Relaxed structures: In2TiSe3

In In2TiSe3, every Se atom was replaced by S or Te. Each began in the structure of In2TiSe3, and the atoms and the lattice relaxed within its symmetry.

In2TiSe3 (P21/m), relaxed in rev-vdW-DF2 (VASP):
{"group": "P2_1/m", "cell": {"a": 7.764, "b": 3.747, "c": 10.325, "beta": 97.16}, "sites": [["In", "2e", 0.071, 0.75, 0.1593], ["In", "2e", 0.2557, 0.25, 0.5018], ["Se", "2e", 0.1303, 0.75, 0.6916], ["Se", "2e", 0.3018, 0.25, 0.987], ["Se", "2e", 0.4491, 0.75, 0.2881], ["Ti", "2e", 0.4147, 0.75, 0.8407]]}

In2TiS3 (P21/m), relaxed in rev-vdW-DF2 (VASP):
{"group": "P2_1/m", "cell": {"a": 8.635, "b": 3.557, "c": 8.768, "beta": 100.18}, "sites": [["In", "2e", 0.1762, 0.25, 0.9932], ["In", "2e", 0.4325, 0.75, 0.2598], ["S", "2e", 0.0003, 0.75, 0.3285], ["S", "2e", 0.3231, 0.25, 0.4986], ["S", "2e", 0.3358, 0.75, 0.8374], ["Ti", "2e", 0.1659, 0.75, 0.5903]]}

In2TiTe3 (P21/m), relaxed in rev-vdW-DF2 (VASP):
{"group": "P2_1/m", "cell": {"a": 8.027, "b": 4.064, "c": 10.863, "beta": 95.17}, "sites": [["In", "2e", 0.0751, 0.75, 0.1597], ["In", "2e", 0.2532, 0.25, 0.4956], ["Te", "2e", 0.1208, 0.75, 0.6873], ["Te", "2e", 0.2924, 0.25, 0.9896], ["Te", "2e", 0.4412, 0.75, 0.2979], ["Ti", "2e", 0.4165, 0.75, 0.8395]]}

In2TiS3 (P21/m), held on the lattice of In2TiSe3, relaxed in r2SCAN+rVV10 (VASP):
{"group": "P2_1/m", "cell": {"a": 7.739, "b": 3.739, "c": 10.306, "beta": 97.38}, "sites": [["In", "2e", 0.0486, 0.75, 0.1587], ["In", "2e", 0.2667, 0.25, 0.5352], ["S", "2e", 0.1504, 0.75, 0.7088], ["S", "2e", 0.3161, 0.25, 0.983], ["S", "2e", 0.4545, 0.75, 0.269], ["Ti", "2e", 0.4233, 0.75, 0.849]]}

In2TiS3 (P21/m), held on the lattice of In2TiSe3, relaxed in rev-vdW-DF2 (VASP):
{"group": "P2_1/m", "cell": {"a": 7.758, "b": 3.75, "c": 10.312, "beta": 97.14}, "sites": [["In", "2e", 0.0604, 0.75, 0.1565], ["In", "2e", 0.2645, 0.25, 0.5323], ["S", "2e", 0.1489, 0.75, 0.7106], ["S", "2e", 0.3164, 0.25, 0.9841], ["S", "2e", 0.4545, 0.75, 0.2694], ["Ti", "2e", 0.4203, 0.75, 0.8483]]}
